Cubic KSrIn3P4 from first principles

This crystal was built from NaSrIn3P4 (P-43m; itself a randomly generated crystal) by replacing Na by K.

How was it computed?
PBEsol: plane-wave DFT (VASP), gave the structure
G0W0@PBE: many-body GW (VASP), at the PBEsol geometry
MACE-MPA-0: machine-learned potential, relaxed for itself

Computing times, on virtual CPUs of a shared server
Method | k-points | One run
PBEsol (VASP) | 4×4×4 | not given
r2SCAN+D3(BJ) (VASP) | 4×4×4 | not given
HSE06@PBE (GPAW) | 3×3×3 | 69 s on 4 CPUs
G0W0@PBE (VASP) | 2×2×2 | not given
MACE-MPA-0 | n/a | under 1 s on 1 CPU
One run is the wall time to compute the 9-atom cell from scratch, at fixed geometry with those k-points, plus any analysis of its bands, orbitals and charges, which differs between methods.

The G0W0@PBE gap is rough, as its k-mesh is coarse. The formation energy's elemental references include orthorhombic P.

Where are the atoms?
The crystal is cubic (P-43m). Its primitive cell in extended XYZ format, in Å:
9
Lattice="6.4229 0 0 0 6.4229 0 0 0 6.4229" pbc="T T T"
K 3.211 3.211 3.211
P 4.786 4.786 1.637
P 1.637 1.637 1.637
P 1.637 4.786 4.786
P 4.786 1.637 4.786
Sr 0 0 0
In 3.211 3.211 0
In 3.211 0 3.211
In 0 3.211 3.211

Sr has 4 P at 2.83 Å.

What does the calculation predict?
Property | Method and value
Band gap (eV) | PBEsol gives 0.34, G0W0@PBE gives 0.67
Formation energy (eV/atom) | PBEsol gives −0.071, MACE-MPA-0 gives −0.108
Volume per atom (Å³) | PBEsol gives 29.44, MACE-MPA-0 gives 31.21
Bulk modulus (GPa) | PBEsol gives 43, MACE-MPA-0 gives 39
Harmonic-mean electron mass (m_e) | PBEsol gives 0.072
Shear modulus (GPa) | PBEsol gives 9, MACE-MPA-0 gives 8

In PBEsol the gap is nearly direct; the valence edge is mainly P p; the conduction edge is mainly In s, P s and P p. The hybrid HSE06@PBE in the program GPAW disagrees on the band gap, giving 0.92 eV.

What is known of its stability?
At 0 K, PBEsol finds no imaginary vibration at the zone centre.